Relaxed surfaces of FRh2As4Na4 (P4/mnc)

Miller indices refer to the conventional cell with roughly a = 6.4 Å, c = 9.3 Å. A slab's termination, or an adsorbate's site, needn't be the most stable one. Unless it was free, the lattice is the bulk crystal's, which may come from another functional.

A (001) slab (8 As, 2 F, 8 Na and 4 Rh atoms), relaxed in r2SCAN+rVV10 with the first 11 atoms held:
22
Lattice="6.2282 0 0 0 6.2282 0 0 0 22.7042" pbc="T T F"
F 0 0 10.125
Na 4.33 1.129 10.125
Na 1.129 1.898 10.125
Na 5.099 4.33 10.125
Na 1.898 5.099 10.125
Rh 3.114 3.114 12.579
As 2.26 0.854 12.709
As 5.374 2.26 12.709
As 0.854 3.968 12.709
As 3.968 5.374 12.709
Rh 0 0 12.839
As 2.271 0.856 7.539
As 5.372 2.271 7.539
As 0.856 3.958 7.539
As 3.958 5.372 7.539
Rh 0 0 7.56
Rh 3.114 3.114 7.772
Na 4.16 1.303 15.068
Na 1.303 2.068 15.068
Na 4.925 4.16 15.068
Na 2.068 4.925 15.068
F 3.114 3.114 15.926

A (103) slab (32 As, 8 F, 32 Na and 16 Rh atoms), relaxed in r2SCAN+rVV10 with the first 36 atoms held:
88
Lattice="6.2282 0 0 0 21.3544 0 0 0 26.2013" pbc="T T F"
Na 4.33 0.544 11.046
Rh 0 6.32 10.953
Na 5.013 11.221 11.046
Rh 3.114 16.997 10.953
As 3.968 5.51 11.253
As 5.374 16.187 11.253
F 3.114 10.233 11.593
F 0 20.911 11.593
As 0.854 4.28 11.933
As 2.26 14.957 11.933
Na 1.216 9.246 12.139
Na 1.898 19.923 12.139
Rh 3.114 3.469 12.233
Rh 0 14.147 12.233
Na 4.243 8.572 12.512
Na 5.099 19.249 12.512
As 5.374 2.785 12.76
As 3.968 13.462 12.76
As 2.26 1.555 13.441
As 0.854 12.232 13.441
Na 1.985 6.445 13.689
Na 1.129 17.122 13.689
Rh 0 0.871 13.968
Rh 3.114 11.548 13.968
Na 5.013 5.771 14.062
Na 4.33 16.449 14.062
As 3.968 0.06 14.268
As 5.374 10.737 14.268
F 3.114 4.784 14.608
F 0 15.461 14.608
As 2.26 9.507 14.949
As 0.854 20.185 14.949
Na 1.216 3.796 15.155
Rh 0 8.697 15.249
Na 1.898 14.473 15.155
Rh 3.114 19.374 15.249
F 0.238 6.15 7.041
Na 1.275 7.999 6.976
F 2.876 16.827 7.041
Na 1.839 18.676 6.976
As 0.858 1.892 7.846
As 2.256 12.569 7.846
Na 4.545 6.521 7.899
Na 4.797 17.198 7.899
Rh 3.071 1.001 8.118
Rh 0.043 11.678 8.118
As 5.37 0.272 8.19
As 3.972 10.949 8.19
Na 1.082 4.819 8.527
Na 2.032 15.496 8.527
As 0.879 9.804 9.109
As 2.236 20.482 9.109
Rh 3.129 8.94 9.288
Rh 6.213 19.617 9.288
Na 4.642 3.139 9.637
Na 4.701 13.816 9.637
As 5.38 8.303 9.858
As 3.962 18.98 9.858
As 2.256 6.972 10.369
As 0.858 17.65 10.369
Na 1.111 1.359 10.765
Na 2.003 12.036 10.765
Na 4.225 2.981 15.437
Na 5.117 13.658 15.437
As 3.972 8.045 15.832
As 5.37 18.722 15.832
As 0.848 6.714 16.344
As 2.266 17.392 16.344
Na 1.527 1.201 16.565
Na 1.587 11.878 16.565
Rh 3.099 6.077 16.913
Rh 0.015 16.755 16.913
As 5.35 5.213 17.092
As 3.993 15.89 17.092
Na 5.146 10.198 17.674
Na 4.196 20.875 17.674
As 2.256 4.068 18.011
As 0.858 14.745 18.011
Rh 6.185 3.339 18.084
Rh 3.157 14.016 18.084
Na 1.683 8.496 18.302
Na 1.431 19.174 18.302
As 3.972 2.448 18.355
As 5.37 13.126 18.355
Na 4.953 7.019 19.226
F 5.99 8.867 19.16
Na 4.389 17.696 19.226
F 3.352 19.544 19.16

A (114) slab (40 As, 10 F, 40 Na and 20 Rh atoms), relaxed in r2SCAN+rVV10 with the first 42 atoms held:
110
Lattice="8.808 0 0 0 20.4259 0 0 0 25.9658" pbc="T T F"
Rh 4.404 2.809 10.866
Rh 0 13.022 10.866
Na 6.545 7.38 11.029
Na 6.667 17.593 11.029
As 6.606 1.886 11.257
As 6.606 12.099 11.257
Na 3.86 6.004 11.837
Na 0.544 16.217 11.837
As 0.994 0.844 11.868
As 3.41 0.844 11.868
Na 0.544 5.898 11.899
As 0.994 11.057 11.868
As 3.41 11.057 11.868
Na 3.86 16.111 11.899
As 6.606 10.015 12.48
As 6.606 20.228 12.48
Na 6.667 4.521 12.707
Na 6.545 14.734 12.707
Rh 0 9.092 12.871
Rh 4.404 19.305 12.871
F 0 4.052 12.983
F 4.404 14.265 12.983
Rh 4.404 9.224 13.095
Rh 0 19.437 13.095
Na 2.141 3.582 13.258
Na 2.263 13.795 13.258
As 2.202 8.301 13.486
As 2.202 18.514 13.486
Na 4.948 2.1 14.129
Na 8.264 2.206 14.066
As 5.398 7.259 14.098
As 7.814 7.259 14.098
Na 8.264 12.313 14.129
Na 4.948 12.419 14.066
As 5.398 17.472 14.098
As 7.814 17.472 14.098
As 2.202 6.217 14.709
As 2.202 16.43 14.709
Na 2.263 0.723 14.937
Na 2.141 10.936 14.937
Rh 4.404 5.294 15.1
Rh 0 15.507 15.1
Na 4.22 3.627 6.9
Na 0.185 13.84 6.899
Na 8.65 9.275 7.279
Na 4.565 19.489 7.283
F 4.467 1.337 7.371
F 8.748 11.549 7.37
As 6.621 7.035 7.877
As 2.213 7.48 7.938
As 6.591 17.248 7.877
As 2.191 17.694 7.938
As 2.126 5.025 8.241
Rh 4.415 6.313 8.24
As 2.277 15.239 8.242
Rh 8.797 16.526 8.24
Na 6.319 2.001 8.456
Rh 0 6.427 8.454
Na 6.898 12.213 8.457
Rh 4.404 16.64 8.454
Na 2.702 1.401 8.884
Na 1.702 11.613 8.885
As 7.824 4.543 9.489
As 5.388 14.755 9.489
As 5.381 4.613 9.588
As 7.831 14.825 9.588
Na 4.926 9.586 9.76
Na 8.286 19.799 9.761
As 2.186 3.784 10.385
As 2.218 13.996 10.385
Rh 8.795 2.639 10.593
Na 2.173 8.436 10.627
Rh 4.417 12.852 10.593
Na 2.232 18.65 10.627
F 4.335 7.746 10.669
F 0.069 17.959 10.669
F 4.473 0.357 15.296
Na 6.576 9.88 15.339
F 8.739 10.571 15.297
Na 6.635 20.093 15.339
Rh 0.013 5.464 15.372
Rh 4.391 15.677 15.373
As 6.622 4.319 15.581
As 6.59 14.533 15.581
Na 0.522 8.73 16.205
Na 3.882 18.943 16.205
As 3.427 3.491 16.378
As 0.977 13.704 16.378
As 0.984 3.56 16.477
As 3.42 13.774 16.477
Na 6.106 6.702 17.082
Na 7.106 16.916 17.081
Rh 0 1.676 17.512
Na 2.489 6.102 17.51
Rh 4.404 11.889 17.512
Na 1.91 16.317 17.509
Rh 4.393 1.791 17.726
As 6.682 3.078 17.725
Rh 0.011 12.003 17.726
As 6.531 13.29 17.724
As 6.595 0.623 18.028
As 6.617 10.835 18.028
As 2.187 1.068 18.088
As 2.217 11.281 18.089
F 4.341 6.766 18.595
F 0.06 16.98 18.596
Na 4.243 9.04 18.683
Na 0.158 19.255 18.687
Na 4.588 4.477 19.066
Na 8.623 14.69 19.067

A (104) slab (40 As, 10 F, 40 Na and 20 Rh atoms), relaxed in r2SCAN+rVV10 with the first 44 atoms held:
110
Lattice="6.2282 0 0 0 26.973 0 0 0 27.8117" pbc="T T F"
F 3.114 26.078 11.719
Rh 3.114 5.898 11.839
As 5.374 5.059 12.046
As 5.374 18.546 12.046
Na 1.129 11.469 12.185
Na 1.216 25.036 12.151
Na 4.243 24.325 12.446
Na 4.33 10.758 12.48
As 2.26 3.761 12.585
As 2.26 17.248 12.585
Rh 0 2.922 12.792
F 0 9.715 12.912
Rh 0 16.509 13.032
As 3.968 2.183 13.24
As 3.968 15.67 13.24
Na 1.898 8.673 13.345
Na 1.985 22.079 13.378
Na 5.099 7.962 13.64
Na 5.013 21.368 13.673
As 0.854 0.885 13.779
As 0.854 14.372 13.779
Rh 3.114 13.533 13.986
F 3.114 20.326 14.106
Rh 3.114 0.146 14.226
As 5.374 12.793 14.433
As 5.374 26.28 14.433
Na 1.216 19.283 14.539
Na 1.129 5.716 14.572
Na 4.243 18.572 14.834
Na 4.33 5.006 14.867
As 2.26 11.495 14.972
As 2.26 24.982 14.972
Rh 0 24.143 15.18
F 0 3.963 15.3
Rh 0 10.756 15.42
As 3.968 9.917 15.627
As 3.968 23.404 15.627
Na 1.898 2.92 15.732
Na 1.985 16.327 15.766
Na 5.099 2.21 16.027
Na 5.013 15.616 16.061
As 0.854 8.619 16.166
As 0.854 22.106 16.166
Rh 3.114 7.78 16.373
F 2.564 8.04 7.144
F 0.02 21.307 7.45
Na 1.046 23.381 7.547
Na 1.513 9.858 7.586
Na 4.41 8.65 7.999
Na 4.461 22.597 7.973
As 2.259 1.888 8.224
As 3.977 0.27 8.437
Rh 0.071 0.981 8.467
Na 1.915 6.701 8.705
Na 1.792 20.586 8.7
Na 5.22 19.815 8.931
As 0.935 25.923 8.932
As 1.143 12.341 9.198
Rh 3.154 25.101 9.267
As 5.566 10.807 9.62
Rh 3.263 11.432 9.551
As 5.438 24.443 9.78
F 6.042 15.458 9.902
Na 0.966 17.319 10.039
Na 4.288 3.263 10.057
As 2.281 23.055 10.222
Na 4.276 16.594 10.343
Rh 0.102 8.628 10.433
As 2.376 9.469 10.38
Rh 0.026 22.298 10.624
As 4.1 7.827 10.818
As 3.992 21.44 10.845
Na 1.62 14.579 11.025
Na 1.98 0.975 11.057
Na 5.065 13.704 11.111
Na 5 0.19 11.299
As 0.866 6.583 11.416
Rh 3.125 19.234 11.429
As 0.866 20.133 11.355
F 3.144 14.545 16.466
Rh 3.116 21.341 16.575
As 5.379 20.498 16.755
As 5.367 7.072 16.872
Na 1.212 13.622 16.886
Na 1.124 26.786 16.973
Na 4.275 12.72 17.147
As 2.26 5.695 17.243
As 2.273 19.215 17.381
Rh 0.001 18.406 17.601
Rh 0.004 5.009 17.746
As 3.979 4.167 17.923
Na 1.557 10.834 18.004
As 3.979 17.64 17.999
Na 4.913 23.198 18.351
Rh 3.144 2.171 18.601
As 0.825 2.878 18.611
As 0.878 16.407 18.618
As 5.337 1.26 18.844
Rh 3.115 15.573 18.824
Na 4.23 9.019 18.95
Na 1.275 21.403 19.032
As 5.367 14.87 19.231
Na 1.505 7.252 19.402
Na 4.682 20.006 19.645
Rh 6.172 12.799 19.732
As 2.253 13.496 19.736
As 3.97 11.858 19.914
F 5.636 21.909 19.914
Na 4.501 5.694 20.234
F 3.426 7.519 20.29
